Relaxed point defects in BiMg2O4 (C2/m)

Each is one defect in a periodic cell, named by the atoms that it adds and removes. Nearby atoms may have rearranged, and its site needn't be the most stable one. Unless it was free, the lattice is the bulk crystal's, which may come from another functional.

One Bi vacancy (Bi11Mg24O48), relaxed in r2SCAN:
83
Lattice="-5.5246 -9.288 0.0696 -5.5246 9.288 0.0696 7.7782 0 -10.6287" pbc="T T T"
Mg 0.401 -6.215 -9.968
Mg 0.401 6.215 -9.968
Mg 0.359 0 -9.944
O 1.399 -4.57 -9.267
O 3.919 -3.099 -9.276
O 1.502 -1.569 -9.302
O 1.502 1.569 -9.302
O 3.919 3.099 -9.276
O 1.399 4.57 -9.267
O -1.633 -3.117 -9.075
O 4.069 0 -9.056
O -1.633 3.117 -9.075
O 1.239 -7.682 -8.977
O 1.239 7.682 -8.977
O -1.27 0 -8.921
Mg -2.384 -1.442 -8.139
Mg -2.384 1.442 -8.139
Bi -5.113 0 -7.967
Mg 3.054 -4.66 -7.925
Bi 0.3 -3.014 -7.9
Mg 3.135 -1.576 -7.942
Mg 3.135 1.576 -7.942
Bi 0.3 3.014 -7.9
Mg 3.054 4.66 -7.925
O 2.277 -3.05 -6.753
O 2.277 3.05 -6.753
O -3.426 0 -6.744
O -0.697 -7.874 -6.579
O -0.778 -4.602 -6.573
O 2.253 0 -6.623
O -0.778 4.602 -6.573
O -0.697 7.874 -6.579
O -3.318 -3.208 -6.469
O -0.83 -1.593 -6.471
O -0.83 1.593 -6.471
O -3.318 3.208 -6.469
Mg 0.242 -6.187 -5.812
Mg 0.195 0 -5.778
Mg 0.242 6.187 -5.812
Bi 3.889 0 -5.314
Bi -1.636 -3.122 -5.245
Bi -1.636 3.122 -5.245
Mg -3.513 -6.187 -4.678
Mg -3.466 0 -4.711
Mg -3.513 6.187 -4.678
O 0.047 -3.208 -4.021
O -2.442 -1.593 -4.018
O -2.442 1.593 -4.018
O 0.047 3.208 -4.021
O -2.574 -7.874 -3.91
O -2.493 -4.602 -3.916
O -5.524 0 -3.867
O -2.493 4.602 -3.916
O -2.574 7.874 -3.91
O -5.548 -3.05 -3.737
O 0.155 0 -3.746
O -5.548 3.05 -3.737
Mg -0.801 -4.628 -2.634
Bi -3.571 -3.014 -2.589
Bi -3.571 3.014 -2.589
Mg -0.801 4.628 -2.634
Mg -6.406 -1.576 -2.548
Bi 1.841 0 -2.522
Mg -6.406 1.576 -2.548
Mg -0.887 -1.442 -2.351
Mg -0.887 1.442 -2.351
O -2.001 0 -1.568
O -4.51 -7.682 -1.512
O -4.51 7.682 -1.512
O -1.638 -3.117 -1.414
O -7.34 0 -1.433
O -1.638 3.117 -1.414
O -4.67 -4.57 -1.223
O -7.191 -3.099 -1.214
O -4.773 -1.569 -1.187
O -4.773 1.569 -1.187
O -7.191 3.099 -1.214
O -4.67 4.57 -1.223
Mg -3.672 -6.215 -0.521
Mg -3.63 0 -0.546
Mg -3.672 6.215 -0.521
Bi -5.525 -3.11 0.07
Bi -5.525 3.11 0.07
